Relaxed point defects in As2LiCu5S8 (Pm)

Each is one defect in a periodic cell, named by the atoms that it adds and removes. Nearby atoms may have rearranged, and its site needn't be the most stable one. Unless it was free, the lattice is the bulk crystal's, which may come from another functional.

Li in place of one S atom (As8Cu20Li5S31, charge -1), loosely relaxed in r2SCAN:
64
Lattice="6.4032 -7.4835 6.1492 6.4032 7.4835 6.1492 -6.4173 -7.4835 6.1415" pbc="T T T"
Li 0.846 -0.004 1.845
S 2.167 -1.915 2.396
S 2.163 1.911 2.395
As 1.042 -3.725 3.126
Li 2.918 0.01 4.107
S 4.299 -2.07 5.326
S 4.296 2.062 5.325
S -2.218 -5.648 5.436
S 4.16 -5.394 5.386
S 0.903 -3.713 5.369
Cu -1.242 -3.685 6.13
As -1.121 -7.482 6.2
Cu -4.37 -5.656 6.231
Cu 2.026 -5.508 6.198
Cu 5.494 -3.794 6.241
As 5.211 -0.003 6.203
Cu 5.49 3.785 6.242
Cu 2.425 -2.498 6.345
Cu 2.422 2.498 6.344
S 4.987 -7.481 8.347
S -1.26 -7.482 8.446
S -0.987 -3.67 8.388
S 2.116 -9.48 8.476
S 2.115 -5.492 8.475
S 5.384 -3.775 8.495
S 2.167 -1.952 8.462
S 8.536 -2.019 8.479
S 5.196 0.001 8.479
S 2.168 1.955 8.463
S 8.535 2.021 8.479
S 5.382 3.772 8.497
Cu -2.025 -9.479 9.21
Cu -2.03 -5.482 9.207
Li 0.881 0.002 9.235
As 1.057 -11.247 9.264
Cu 4.23 -9.381 9.332
Li 1.003 -7.485 9.309
Cu 4.228 -5.582 9.334
As 7.449 -3.756 9.273
As 1.058 -3.718 9.261
Cu 4.282 -1.893 9.328
Li 7.424 0.002 9.266
Cu 4.28 1.893 9.334
S 1.151 -11.239 11.543
S 7.306 -3.771 11.516
S 1.147 -3.726 11.542
S 10.56 -2.096 11.533
S 4.17 -9.243 11.588
S 4.168 -5.722 11.591
S 4.185 -1.835 11.58
S 0.943 -7.483 11.713
S 0.83 0 11.683
S 7.41 0.001 11.7
As 11.377 -0.003 12.222
As 5.502 -7.481 12.269
Cu 5.163 -3.798 12.282
Cu 8.429 -1.973 12.348
Cu 2.03 -9.347 12.379
Cu 2.026 -5.615 12.378
Cu 2.04 -1.829 12.383
S 5.068 -7.484 14.514
S 5.415 -3.814 14.539
Cu 4.244 -9.391 15.429
Cu 4.242 -5.576 15.429

Li in place of one S atom (As8Cu20Li5S31, charge -3), loosely relaxed in r2SCAN:
64
Lattice="6.4032 -7.4835 6.1492 6.4032 7.4835 6.1492 -6.4173 -7.4835 6.1415" pbc="T T T"
S 2.221 -1.984 2.302
S 2.192 1.969 2.445
As 1.172 -3.753 3.11
Li 1.012 -0.056 3.117
Li 3.466 2.524 4.653
S -2.128 -5.293 5.301
S 1.266 -3.776 5.363
S 4.285 -1.771 5.417
S 4.335 -5.547 5.466
S 0.913 -0.132 5.528
Cu -0.817 -3.706 6.145
Cu 5.364 -3.652 6.141
As 5.143 0.237 6.096
Cu 2.168 -5.696 6.177
Cu 2.166 -1.898 6.243
Cu -4.158 -5.532 6.253
Cu 5.719 4.089 6.279
Cu -2.048 -5.431 8.042
S -1.19 -7.491 8.244
S 2.194 -5.54 8.446
S 5.386 -3.757 8.388
S -0.884 -3.594 8.377
S 8.511 -1.973 8.38
S 5.163 0.024 8.372
S 5.489 3.805 8.424
S 2.186 -9.46 8.48
S 5.239 -7.424 8.47
S 2.221 -1.967 8.496
S 2.135 1.948 8.5
S 8.613 1.952 8.464
Li 0.973 -7.487 9.232
As 1.161 -3.756 9.233
As 7.416 -3.698 9.241
Li 7.396 -0.002 9.231
Cu 4.323 1.972 9.181
As 1.093 -11.21 9.297
Cu -2.087 -9.3 9.293
Cu 4.322 -9.333 9.285
Cu 4.308 -5.557 9.32
Cu 4.368 -1.916 9.299
Li 0.988 -0.041 9.369
S 10.402 -2.73 11.32
S 1.061 -11.241 11.523
S 4.208 -9.54 11.54
S 1.22 -3.78 11.498
S 0.909 -7.491 11.642
S 4.226 -5.557 11.567
S 7.459 -3.827 11.573
S 4.327 -2.178 11.554
S 7.533 -0.109 11.634
S 1.112 0.082 11.757
As 5.273 -0.112 12.085
Cu 2.045 -9.357 12.266
As 5.116 -7.568 12.318
Cu 2.1 -5.698 12.341
Cu 2.168 -1.867 12.305
As 11.692 -0.081 12.32
Cu 8.537 -1.978 12.377
Cu 5.441 -3.916 12.464
Cu 7.761 -5.697 12.607
S 5.152 -7.499 14.622
S 5.4 -3.724 14.694
Cu 4.19 -9.359 15.416
Cu 4.309 -5.594 15.499

Li in place of one As atom (As7Cu20Li5S32, charge -4, atomic moments summing to 1.7 μB), relaxed in r2SCAN:
64
Lattice="6.4032 -7.4835 6.1492 6.4032 7.4835 6.1492 -6.4173 -7.4835 6.1415" pbc="T T T"
S 2.218 -2.002 2.303
S 2.218 1.999 2.302
Li 1.036 -0.001 2.993
As 1.087 -3.732 3.079
S -2.175 -5.577 5.346
S 4.313 -5.338 5.348
S 1.049 -3.756 5.334
S 4.256 -2.064 5.434
S 4.261 2.062 5.438
S 1.02 0 5.464
Cu -4.257 -5.623 6.137
Cu 2.181 -5.612 6.079
Cu -1.11 -3.773 6.052
Cu 2.094 -1.902 6.124
As 5.178 0 6.099
Cu 2.094 1.904 6.118
Li -1.077 -7.486 6.244
Cu 5.553 -3.713 6.242
Cu 5.553 3.714 6.242
S 2.165 -9.469 8.39
S 5.195 -7.478 8.373
S 2.163 -5.497 8.392
S -0.978 -3.784 8.357
S 2.117 -1.958 8.407
S 5.125 0.003 8.362
S 2.117 1.956 8.402
S -1.31 -7.487 8.529
S 5.404 -3.74 8.475
S 8.544 -1.963 8.454
S 8.541 1.961 8.453
S 5.403 3.743 8.473
Li 0.882 -7.484 9.155
As 7.492 -3.75 9.227
As 1.08 -3.744 9.202
Cu -2.087 -9.392 9.325
Cu 4.267 -9.346 9.27
Cu -2.091 -5.586 9.327
Cu 4.265 -5.612 9.273
Cu 4.249 -1.891 9.278
Li 0.982 0 9.296
Li 7.345 -0.002 9.345
Cu 4.246 1.896 9.279
S 1.166 -11.219 11.517
S 4.24 -9.338 11.539
S 4.24 -5.626 11.541
S 1.167 -3.743 11.515
S 7.451 -3.726 11.482
S 10.718 -2.147 11.491
S 4.228 -1.904 11.495
S 0.957 -7.482 11.623
S 7.561 0 11.641
S 0.972 0.002 11.696
Cu 5.293 -3.712 12.2
Cu 8.59 -1.871 12.225
As 11.552 0.001 12.215
Cu 2.066 -9.336 12.32
As 5.282 -7.482 12.316
Cu 2.062 -5.627 12.319
Cu 2.148 -1.857 12.291
S 5.429 -3.705 14.506
S 5.118 -7.483 14.561
Cu 4.315 -9.463 15.383
Cu 4.308 -5.503 15.387
As 7.488 -3.738 15.351

Li in place of one As atom (As7Cu20Li5S32, charge -2), relaxed in r2SCAN:
64
Lattice="6.4032 -7.4835 6.1492 6.4032 7.4835 6.1492 -6.4173 -7.4835 6.1415" pbc="T T T"
S 2.213 -2.01 2.288
S 2.217 2.006 2.29
Li 1.067 -0.001 3.007
S 4.364 -5.528 5.344
S 1.097 -3.79 5.314
S -2.18 -5.565 5.372
S 4.217 -1.876 5.446
S 0.956 -0.002 5.468
S 4.222 1.875 5.452
Cu 2.235 -5.672 6.043
As 5.284 -7.481 6.148
Cu -4.263 -5.575 6.083
Cu -1.066 -3.778 6.071
Cu 2.058 -1.901 6.137
Cu 2.061 1.895 6.135
Li -1.073 -7.493 6.24
Cu 5.428 -3.69 6.202
As 5.261 0 6.214
Cu 5.419 3.708 6.202
S 2.174 -9.465 8.382
S 5.191 -7.477 8.41
S 2.177 -5.493 8.383
S -0.986 -3.8 8.392
S 5.401 -3.731 8.45
S 2.114 -1.957 8.426
S 8.549 -1.962 8.448
S 5.101 0.002 8.447
S 2.113 1.96 8.424
S 8.549 1.961 8.45
S 5.395 3.732 8.449
S -1.294 -7.482 8.504
Li 0.888 -7.478 9.112
As 1.094 -3.754 9.191
As 7.495 -3.748 9.207
As 7.49 3.748 9.206
Cu -2.115 -9.348 9.319
Cu 4.273 -9.348 9.269
Cu -2.111 -5.614 9.325
Cu 4.271 -5.608 9.275
Cu 4.267 -1.91 9.314
Li 0.971 0.001 9.292
Cu 4.257 1.908 9.32
Li 7.382 -0.002 9.379
S 1.085 -11.198 11.473
S 4.237 -9.369 11.538
S 4.238 -5.594 11.542
S 1.079 -3.775 11.471
S 7.495 -3.7 11.463
S 10.766 -1.954 11.477
S 4.215 -1.92 11.514
S 0.957 -7.484 11.631
S 1.022 0.001 11.718
S 7.515 -0.006 11.672
Cu 5.337 -3.696 12.228
Cu 2.134 -1.912 12.229
Cu 8.648 -1.823 12.199
Cu 2.086 -9.356 12.299
As 5.25 -7.482 12.301
Cu 2.087 -5.612 12.301
S 5.115 -7.482 14.524
S 5.415 -3.684 14.546
As 7.497 -3.725 15.34
Cu 4.311 -9.445 15.364
Cu 4.307 -5.518 15.376

Li in place of one As atom (As7Cu20Li5S32, charge -5, atomic moments summing to 0.9 μB), loosely relaxed in r2SCAN:
64
Lattice="6.4032 -7.4835 6.1492 6.4032 7.4835 6.1492 -6.4173 -7.4835 6.1415" pbc="T T T"
S 2.22 -2.008 2.306
S 2.219 2.004 2.303
Li 1.035 -0.002 2.954
As 1.081 -3.729 3.087
S 1.037 -3.759 5.334
S -2.162 -5.598 5.354
S 4.313 -5.296 5.365
S 4.267 -2.105 5.436
S 1.1 -0.001 5.402
S 4.272 2.103 5.44
Cu -1.138 -3.748 6.029
Cu -4.241 -5.665 6.147
Cu 2.174 -5.608 6.099
Cu 2.095 -1.912 6.131
As 5.149 0.001 6.07
Cu 2.093 1.914 6.128
Li -1.031 -7.483 6.238
Cu 5.614 -3.711 6.242
Cu 5.617 3.714 6.244
S -1.001 -3.783 8.329
S 5.111 0.004 8.344
S 2.161 -9.47 8.388
S 5.182 -7.478 8.352
S 2.156 -5.497 8.391
S 2.107 -1.962 8.411
S 2.109 1.961 8.408
S -1.312 -7.488 8.531
S 5.401 -3.736 8.468
S 8.538 -1.961 8.467
S 8.536 1.957 8.467
S 5.403 3.74 8.469
Li 0.88 -7.485 9.148
As 7.484 -3.754 9.234
As 1.058 -3.749 9.21
Cu -2.077 -9.401 9.332
Cu 4.263 -9.353 9.264
Cu -2.085 -5.582 9.335
Cu 4.259 -5.603 9.264
Cu 4.246 -1.885 9.285
Li 0.964 0.001 9.307
Li 7.331 -0.003 9.338
Cu 4.247 1.893 9.285
S 1.222 -11.233 11.52
S 4.219 -9.311 11.535
S 4.215 -5.652 11.533
S 1.226 -3.729 11.522
S 7.44 -3.722 11.481
S 10.718 -2.193 11.506
S 4.24 -1.882 11.504
S 0.943 -7.482 11.62
S 7.584 0 11.62
S 0.933 0.003 11.704
Cu 5.262 -3.736 12.171
Cu 8.585 -1.874 12.241
As 11.51 0.002 12.189
Cu 2.041 -9.328 12.342
As 5.328 -7.479 12.314
Cu 2.036 -5.635 12.343
Cu 2.161 -1.812 12.303
S 5.407 -3.709 14.475
S 5.097 -7.484 14.609
Cu 4.33 -9.472 15.4
Cu 4.322 -5.495 15.406
As 7.464 -3.734 15.357

Li in place of one As atom (As7Cu20Li5S32, charge -3, atomic moments summing to 0.9 μB), loosely relaxed in r2SCAN:
64
Lattice="6.4032 -7.4835 6.1492 6.4032 7.4835 6.1492 -6.4173 -7.4835 6.1415" pbc="T T T"
S 2.222 -2.011 2.284
S 2.228 2.006 2.292
Li 1.077 -0.004 3.004
As 1.083 -3.731 3.067
S 4.363 -5.495 5.342
S 1.094 -3.764 5.32
S -2.187 -5.577 5.362
S 4.219 -1.885 5.438
S 4.229 1.874 5.445
S 0.95 0.003 5.456
Cu 2.244 -5.645 6.04
Cu -4.27 -5.591 6.108
Cu -1.067 -3.802 6.078
Cu 2.069 -1.881 6.134
Cu 2.076 1.893 6.127
Li -1.084 -7.487 6.224
Cu 5.427 -3.676 6.223
As 5.252 -0.006 6.21
Cu 5.428 3.701 6.218
S 2.171 -9.471 8.37
S 5.208 -7.472 8.423
S 2.175 -5.483 8.377
S -0.984 -3.803 8.39
S 2.115 -1.959 8.421
S 8.547 -1.972 8.438
S 5.129 0.003 8.449
S 2.115 1.968 8.416
S 8.551 1.969 8.445
S -1.27 -7.492 8.482
S 5.394 -3.732 8.458
S 5.392 3.74 8.454
Li 0.902 -7.481 9.12
As 1.086 -11.208 9.207
As 1.084 -3.75 9.207
As 7.487 -3.753 9.219
Cu -2.118 -9.342 9.313
Cu 4.259 -9.336 9.271
Cu -2.115 -5.643 9.318
Cu 4.26 -5.615 9.28
Cu 4.253 -1.895 9.309
Li 0.984 0.005 9.293
Cu 4.244 1.909 9.306
Li 7.402 -0.003 9.375
S 1.084 -11.211 11.494
S 4.239 -9.38 11.538
S 4.241 -5.591 11.546
S 1.086 -3.77 11.488
S 7.494 -3.714 11.469
S 10.758 -2.01 11.462
S 4.211 -1.911 11.516
S 0.96 -7.485 11.626
S 1.002 0.002 11.711
S 7.528 0.009 11.665
Cu 5.339 -3.681 12.233
Cu 2.12 -1.897 12.241
Cu 8.655 -1.812 12.182
Cu 2.087 -9.362 12.29
As 5.24 -7.485 12.302
Cu 2.094 -5.615 12.301
As 11.654 -0.004 12.289
S 5.123 -7.486 14.533
S 5.419 -3.696 14.546
Cu 4.302 -9.448 15.357
Cu 4.297 -5.522 15.383

Cu in place of one S atom (As8Cu21Li4S31, charge +1), relaxed in r2SCAN:
64
Lattice="6.4032 -7.4835 6.1492 6.4032 7.4835 6.1492 -6.4173 -7.4835 6.1415" pbc="T T T"
S 2.153 -1.971 2.321
S 2.152 1.969 2.323
Li 0.932 -0.002 2.93
S 1.047 -3.725 5.317
S 4.322 -1.843 5.292
S 4.329 1.835 5.295
S -2.184 -5.626 5.351
S 4.228 -5.626 5.396
Cu -1.091 -3.724 6.134
Cu 5.384 -3.741 6.146
As 5.347 -0.002 6.146
Cu 5.39 3.742 6.147
As 5.221 -7.487 6.217
Cu -4.306 -5.56 6.179
Cu 2.071 -5.559 6.175
Cu 2.391 -2.231 6.248
Cu 2.397 2.239 6.243
Cu 1.339 0.006 7.004
S -1.256 -7.486 8.322
S 5.183 0.002 8.35
S 2.164 -9.535 8.435
S 5.043 -7.484 8.423
S 2.166 -5.431 8.434
S -1.029 -3.721 8.416
S 5.401 -3.749 8.436
S 8.566 -1.974 8.427
S 2.12 -1.815 8.407
S 2.123 1.818 8.402
S 8.564 1.973 8.427
S 5.401 3.747 8.436
Li 1.01 -7.481 9.144
Cu -2.112 -9.396 9.178
Cu -2.112 -5.576 9.181
As 1.029 -3.711 9.197
As 7.488 -3.725 9.199
Cu 4.305 -1.879 9.224
Li 7.419 0 9.225
Cu 4.301 1.883 9.231
As 7.488 3.727 9.2
Cu 4.268 -9.41 9.316
Cu 4.27 -5.558 9.318
Li 0.789 0.005 9.489
S 1.093 -11.223 11.449
S 1.097 -3.746 11.448
S 7.451 -3.758 11.463
S 4.221 -1.861 11.493
S 10.628 -1.867 11.542
S 4.264 -9.292 11.562
S 1.009 -7.486 11.598
S 4.265 -5.677 11.564
S 7.373 -0.001 11.649
S 0.939 -0.002 11.792
Cu 2.109 -9.377 12.299
As 5.469 -7.485 12.3
Cu 2.11 -5.597 12.299
Cu 5.311 -3.761 12.285
Cu 2.102 -1.925 12.325
Cu 8.475 -1.926 12.325
As 5.258 -0.001 12.271
S 5.078 -7.486 14.524
S 5.374 -3.769 14.566
As 7.432 -3.771 15.347
Cu 4.253 -9.385 15.426
Cu 4.251 -5.587 15.427

Cu in place of one S atom (As8Cu21Li4S31, charge -1), loosely relaxed in r2SCAN:
64
Lattice="6.4032 -7.4835 6.1492 6.4032 7.4835 6.1492 -6.4173 -7.4835 6.1415" pbc="T T T"
S 2.098 1.989 2.181
S 2.194 -1.965 2.292
Li 1 0.029 3.008
As 1.145 -3.741 3.072
S 1.153 -3.74 5.321
S 4.098 2.136 5.347
S -2.104 -5.624 5.354
S 4.303 -5.507 5.417
S 4.3 -1.975 5.411
S 0.971 0.013 5.453
Cu -4.267 -5.586 6.087
Cu 2.136 -5.628 6.142
Cu -0.973 -3.743 6.122
Cu 2.136 -1.849 6.142
As 5.262 -0.032 6.11
As -1.131 -7.461 6.203
Cu 5.472 -3.74 6.189
Cu 5.532 3.741 6.216
Cu 2.185 1.58 6.342
S 8.499 -1.987 8.334
S -1.282 -7.434 8.425
S 5.187 -7.427 8.366
S 2.151 -5.519 8.427
S -0.993 -3.743 8.384
S 2.151 -1.964 8.427
S 5.183 -0.049 8.364
S 8.595 1.964 8.439
S 2.206 -9.428 8.518
S 5.414 -3.742 8.454
S 2.205 1.946 8.519
S 5.465 3.743 8.453
Cu 4.388 -9.355 9.231
Li 0.973 -7.473 9.243
Cu 4.275 -5.553 9.242
Cu -2.236 -5.495 9.234
As 1.076 -3.74 9.188
Cu 4.278 -1.926 9.237
Li 0.972 -0.009 9.241
Li 7.4 -0.027 9.159
Cu 4.384 1.877 9.234
Cu -2.084 -9.36 9.292
As 7.491 -3.742 9.31
Cu 8.971 -3.747 11.106
S 1.138 -11.227 11.445
S 4.3 -9.344 11.5
S 4.259 -5.634 11.504
S 1.144 -3.742 11.451
S 10.493 -2.149 11.493
S 4.261 -1.85 11.498
S 1.008 -7.517 11.628
S 1.009 0.029 11.623
S 7.378 -0.01 11.604
Cu 2.141 -9.389 12.24
Cu 2.094 -5.622 12.301
Cu 2.1 -1.862 12.303
As 11.665 0.029 12.26
As 5.27 -7.505 12.353
Cu 4.937 -3.74 12.44
Cu 8.586 -1.583 12.49
S 5.12 -7.531 14.576
S 5.407 -3.745 14.604
Cu 4.171 -9.471 15.38
Cu 4.311 -5.609 15.448
As 7.511 -3.74 15.358

Cu in place of one S atom (As8Cu21Li4S31, charge -3), loosely relaxed in r2SCAN:
64
Lattice="6.4032 -7.4835 6.1492 6.4032 7.4835 6.1492 -6.4173 -7.4835 6.1415" pbc="T T T"
S 2.213 -1.95 2.299
S 2.122 1.948 2.29
As 1.17 -3.732 3.102
Li 0.976 -0.02 3.086
S 3.958 4.465 5.152
S -2.173 -5.424 5.297
Cu 4.146 2.264 5.349
S 1.176 -3.774 5.36
S 4.278 -1.803 5.397
S 4.332 -5.493 5.46
S 1.026 -0.088 5.484
Cu -4.276 -5.562 6.147
Cu -0.947 -3.723 6.088
As 5.115 0.209 6.066
Cu 2.167 -5.653 6.159
Cu 5.44 -3.638 6.169
Cu 2.157 -1.928 6.197
Cu 1.687 1.852 6.28
Cu 5.773 4.05 6.274
S -0.91 -3.727 8.334
S 5.14 0.057 8.323
S 2.188 -9.467 8.41
S -1.156 -7.493 8.386
S 5.195 -7.424 8.394
S 2.212 -5.512 8.433
S 5.418 -3.714 8.426
S 8.54 -1.954 8.391
S 2.149 1.969 8.44
S 5.494 3.815 8.437
S 2.192 -1.965 8.454
S 8.602 1.961 8.462
Cu -2.135 -5.525 8.79
As 1.08 -11.199 9.226
Li 1.045 -7.478 9.217
As 1.141 -3.75 9.207
As 7.467 -3.717 9.241
Li 7.381 0 9.221
Cu 4.308 1.969 9.194
Cu -2.083 -9.352 9.286
Cu 4.294 -9.317 9.256
Cu 4.316 -5.548 9.295
Cu 4.325 -1.859 9.267
Li 0.991 -0.016 9.301
S 1.105 -11.19 11.463
S 4.195 -9.445 11.516
S 4.187 -5.582 11.544
S 7.266 -3.81 11.535
S 1.283 -3.736 11.479
S 4.25 -1.953 11.528
S 0.871 -7.44 11.607
S 7.61 -0.105 11.627
S 0.965 0.07 11.681
As 5.348 0.005 12.215
Cu 2.037 -9.29 12.276
Cu 2.074 -5.686 12.346
Cu 8.501 -2.07 12.294
Cu 2.104 -1.782 12.316
As 11.569 -0.063 12.258
As 5.215 -7.536 12.359
Cu 5.227 -3.789 12.387
S 5.376 -3.748 14.636
S 5.144 -7.551 14.697
Cu 4.258 -9.509 15.415
Cu 4.309 -5.609 15.498

Cu in place of one As atom (As7Cu21Li4S32, charge -4, atomic moments summing to 1.7 μB), loosely relaxed in r2SCAN:
64
Lattice="6.4032 -7.4835 6.1492 6.4032 7.4835 6.1492 -6.4173 -7.4835 6.1415" pbc="T T T"
S 2.206 -1.999 2.302
S 2.206 2.003 2.301
Li 1.022 0.003 3.008
As 1.081 -3.73 3.081
S 1.048 -3.754 5.326
S -2.134 -5.655 5.391
S 4.281 -5.345 5.364
S 4.258 -2.079 5.431
S 4.258 2.079 5.432
S 1.037 0.002 5.459
Cu -1.124 -3.77 6.039
Cu -4.242 -5.633 6.142
Cu 2.147 -5.634 6.081
Cu 2.097 -1.906 6.13
As 5.164 0 6.077
Cu 2.098 1.909 6.135
Cu -1.024 -7.489 6.229
Cu 5.558 -3.728 6.229
Cu 5.557 3.727 6.228
S 5.119 -0.001 8.343
S 2.156 -9.466 8.394
S 5.189 -7.484 8.362
S 2.156 -5.5 8.395
S -0.984 -3.775 8.353
S 2.14 -1.978 8.418
S 2.144 1.98 8.421
S -1.313 -7.481 8.469
S 5.401 -3.74 8.467
S 8.556 -1.967 8.455
S 8.553 1.972 8.453
S 5.398 3.739 8.466
Li 0.884 -7.482 9.177
As 1.066 -3.748 9.21
As 7.488 -3.749 9.229
Cu -2.1 -9.375 9.315
Cu 4.263 -9.353 9.274
Cu -2.104 -5.59 9.317
Cu 4.262 -5.614 9.276
Cu 4.269 -1.89 9.305
Li 0.997 0 9.295
Li 7.341 0.002 9.276
Cu 4.27 1.886 9.311
S 1.193 -11.238 11.514
S 4.235 -9.328 11.545
S 4.236 -5.642 11.544
S 1.193 -3.73 11.513
S 7.453 -3.727 11.476
S 10.687 -2.137 11.511
S 4.266 -1.837 11.535
S 0.951 -7.485 11.623
S 7.489 -0.002 11.589
S 0.971 0 11.698
Cu 5.279 -3.718 12.188
Cu 8.551 -1.855 12.23
As 11.554 0.001 12.206
Cu 2.07 -9.341 12.317
As 5.298 -7.481 12.328
Cu 2.067 -5.627 12.313
Cu 2.161 -1.851 12.297
S 5.42 -3.703 14.501
S 5.135 -7.48 14.574
Cu 4.323 -9.437 15.401
Cu 4.312 -5.518 15.402
As 7.469 -3.733 15.359

Cu in place of one As atom (As7Cu21Li4S32, charge -2, atomic moments summing to 1.7 μB), loosely relaxed in r2SCAN:
64
Lattice="6.4032 -7.4835 6.1492 6.4032 7.4835 6.1492 -6.4173 -7.4835 6.1415" pbc="T T T"
S 2.22 -1.996 2.279
S 2.223 1.998 2.285
Li 1.053 0 3.01
As 1.101 -3.731 3.064
S 1.114 -3.759 5.317
S -2.126 -5.647 5.376
S 4.286 -5.628 5.372
S 4.23 -1.857 5.433
S 4.232 1.856 5.439
S 0.949 0.001 5.457
Cu 2.137 -5.679 6.08
Cu -4.224 -5.574 6.116
Cu -1.057 -3.811 6.096
Cu 2.077 -1.885 6.149
Cu 2.078 1.886 6.149
As 5.324 -7.483 6.162
Cu 5.386 -3.74 6.154
As 5.286 -0.003 6.216
Cu 5.385 3.745 6.157
Cu -1.109 -7.492 6.257
S 2.158 -9.459 8.399
S 5.174 -7.482 8.394
S 2.159 -5.5 8.401
S -0.989 -3.768 8.415
S 5.415 -3.747 8.425
S 2.141 -1.972 8.427
S 8.556 -1.965 8.442
S 5.102 0 8.433
S 2.142 1.97 8.428
S 8.556 1.963 8.443
S 5.415 3.742 8.429
S -1.279 -7.481 8.458
Li 0.897 -7.481 9.15
As 7.502 -3.751 9.213
As 1.087 -3.747 9.206
Cu -2.109 -9.354 9.293
Cu 4.272 -9.369 9.266
Cu -2.109 -5.611 9.3
Cu 4.27 -5.596 9.269
Cu 4.279 -1.924 9.301
Li 1 0 9.263
Li 7.366 -0.002 9.322
Cu 4.274 1.925 9.313
S 1.087 -11.227 11.467
S 4.249 -9.375 11.532
S 4.251 -5.597 11.536
S 1.088 -3.737 11.467
S 7.516 -3.724 11.467
S 10.689 -1.86 11.517
S 4.275 -1.842 11.516
S 0.978 -7.482 11.632
S 7.394 0 11.627
S 1.038 0.005 11.693
Cu 5.348 -3.674 12.242
Cu 8.544 -1.801 12.222
Cu 2.093 -9.377 12.301
As 5.253 -7.486 12.301
Cu 2.094 -5.587 12.303
Cu 2.175 -1.9 12.256
S 5.143 -7.482 14.527
S 5.418 -3.715 14.564
Cu 4.292 -9.408 15.399
Cu 4.289 -5.552 15.402
As 7.496 -3.733 15.352

Cu in place of one As atom (As7Cu21Li4S32, charge -5, atomic moments summing to 0.9 μB), loosely relaxed in r2SCAN:
64
Lattice="6.4032 -7.4835 6.1492 6.4032 7.4835 6.1492 -6.4173 -7.4835 6.1415" pbc="T T T"
S 2.213 -2.007 2.305
S 2.198 2.027 2.298
Li 1.018 0.007 2.946
As 1.076 -3.732 3.087
S 1.035 -3.754 5.337
S 1.192 0.011 5.33
S -2.127 -5.676 5.377
S 4.275 -5.3 5.399
S 4.287 -2.102 5.42
S 4.283 2.119 5.414
Cu -1.144 -3.754 6.03
Cu -4.234 -5.637 6.144
Cu 2.141 -5.625 6.092
Cu 2.108 -1.911 6.108
As 5.142 0.005 6.052
Cu 2.114 1.921 6.128
Cu -1.027 -7.5 6.215
Cu 5.594 3.733 6.25
Cu 5.592 -3.724 6.254
S 5.156 -7.484 8.341
S -1.006 -3.751 8.343
S 5.122 -0.003 8.321
S 2.132 -9.454 8.388
S 2.139 -5.513 8.391
S 2.126 -1.968 8.4
S 2.136 1.965 8.411
S -1.301 -7.483 8.484
S 5.399 -3.741 8.476
S 8.564 -1.954 8.46
S 8.549 1.974 8.459
S 5.397 3.729 8.472
Cu 4.244 -9.382 9.222
Li 0.886 -7.482 9.207
As 1.058 -3.745 9.197
As 7.484 -3.726 9.235
Cu -2.076 -9.398 9.311
Cu -2.1 -5.579 9.311
Cu 4.247 -5.592 9.253
Cu 4.257 -1.891 9.283
Li 0.979 -0.003 9.323
Li 7.345 0.004 9.276
Cu 4.265 1.878 9.295
S 1.199 -11.245 11.522
S 4.198 -9.346 11.486
S 4.221 -5.654 11.525
S 1.203 -3.725 11.521
S 7.428 -3.736 11.492
S 10.673 -2.168 11.547
S 4.263 -1.826 11.518
S 7.503 0.002 11.592
S 0.943 -7.488 11.65
S 0.969 -0.001 11.721
Cu 5.25 -3.735 12.172
Cu 8.526 -1.877 12.241
As 11.528 0 12.192
Cu 2.074 -9.339 12.332
Cu 2.068 -5.635 12.322
Cu 2.161 -1.848 12.309
As 5.407 -7.513 12.361
S 5.412 -3.73 14.486
S 5.121 -7.454 14.772
Cu 4.324 -9.443 15.435
Cu 4.282 -5.482 15.445
As 7.469 -3.737 15.351

Cu in place of one As atom (As7Cu21Li4S32, charge -1, atomic moments summing to 0.8 μB), loosely relaxed in r2SCAN:
64
Lattice="6.4032 -7.4835 6.1492 6.4032 7.4835 6.1492 -6.4173 -7.4835 6.1415" pbc="T T T"
S 2.208 -2.007 2.28
S 2.21 2.008 2.284
Li 1.048 0 3.019
S 1.102 -3.778 5.321
S -2.134 -5.651 5.38
S 4.296 -5.61 5.368
S 4.236 -1.867 5.426
S 4.236 1.87 5.434
S 0.961 -0.001 5.477
Cu 2.149 -5.671 6.087
Cu -4.237 -5.574 6.093
Cu -1.067 -3.796 6.078
Cu 5.402 -3.734 6.148
Cu 2.075 -1.902 6.148
Cu -1.108 -7.488 6.25
As 5.316 -7.482 6.165
As 5.269 0.001 6.196
Cu 2.074 1.899 6.15
Cu 5.401 3.736 6.152
S 2.161 -9.466 8.411
S 5.174 -7.483 8.391
S 2.164 -5.495 8.413
S -0.991 -3.777 8.4
S 5.41 -3.737 8.427
S 2.144 -1.977 8.433
S 5.097 -0.002 8.413
S 2.146 1.979 8.435
S 5.409 3.733 8.432
S -1.283 -7.477 8.469
S 8.555 -1.966 8.451
S 8.554 1.964 8.451
Li 0.904 -7.479 9.161
As 1.084 -3.747 9.203
As 7.493 -3.746 9.211
As 7.494 3.746 9.21
Cu -2.106 -9.36 9.287
Cu 4.284 -9.372 9.263
Cu -2.104 -5.599 9.296
Cu 4.284 -5.593 9.266
Cu 4.294 -1.923 9.309
Li 0.996 0.001 9.26
Li 7.359 -0.002 9.332
Cu 4.292 1.915 9.318
S 1.099 -11.221 11.471
S 4.247 -9.364 11.531
S 4.247 -5.605 11.533
S 1.099 -3.746 11.47
S 7.508 -3.708 11.471
S 10.702 -1.875 11.515
S 4.268 -1.837 11.519
S 0.961 -7.484 11.64
S 1.029 0.002 11.691
S 7.41 -0.002 11.662
Cu 5.34 -3.688 12.224
Cu 2.167 -1.904 12.237
Cu 8.558 -1.814 12.233
Cu 2.089 -9.366 12.3
As 5.266 -7.483 12.321
Cu 2.089 -5.601 12.3
S 5.134 -7.481 14.536
S 5.415 -3.703 14.547
Cu 4.299 -9.42 15.392
Cu 4.297 -5.539 15.392
As 7.49 -3.732 15.351
